Relaxed crystal structures

MoIr5 (Cmmm), relaxed in r2SCAN:
{"group": "Cmmm", "cell": {"a": 3.859, "b": 11.534, "c": 3.874}, "sites": [["Mo", "2a", 0, 0, 0], ["Ir", "2c", 0.5, 0, 0.5], ["Ir", "4i", 0, 0.3395, 0], ["Ir", "4j", 0, 0.1659, 0.5]]}

Pr2NiIr3 (R-3m), relaxed in r2SCAN:
{"group": "R-3m", "cell": {"a": 5.453, "c": 12.71}, "sites": [["Pr", "6c", 0, 0, 0.3745], ["Ni", "3a", 0, 0, 0], ["Ir", "9d", 0.5, 0, 0.5]]}

LaIr (P63/mmc), relaxed in r2SCAN:
{"group": "P6_3/mmc", "cell": {"a": 4.475, "c": 5.786}, "sites": [["La", "2c", "1/3", "2/3", 0.25], ["Ir", "2a", 0, 0, 0]]}

LaIr (Cmcm), relaxed in r2SCAN:
{"group": "Cmcm", "cell": {"a": 4.064, "b": 11.296, "c": 4.182}, "sites": [["La", "4c", 0, 0.1419, 0.25], ["Ir", "4c", 0, 0.418, 0.25]]}

NbIr5 (Cmmm), relaxed in r2SCAN:
{"group": "Cmmm", "cell": {"a": 3.884, "b": 11.642, "c": 3.89}, "sites": [["Nb", "2a", 0, 0, 0], ["Ir", "2c", 0.5, 0, 0.5], ["Ir", "4i", 0, 0.3377, 0], ["Ir", "4j", 0, 0.1686, 0.5]]}
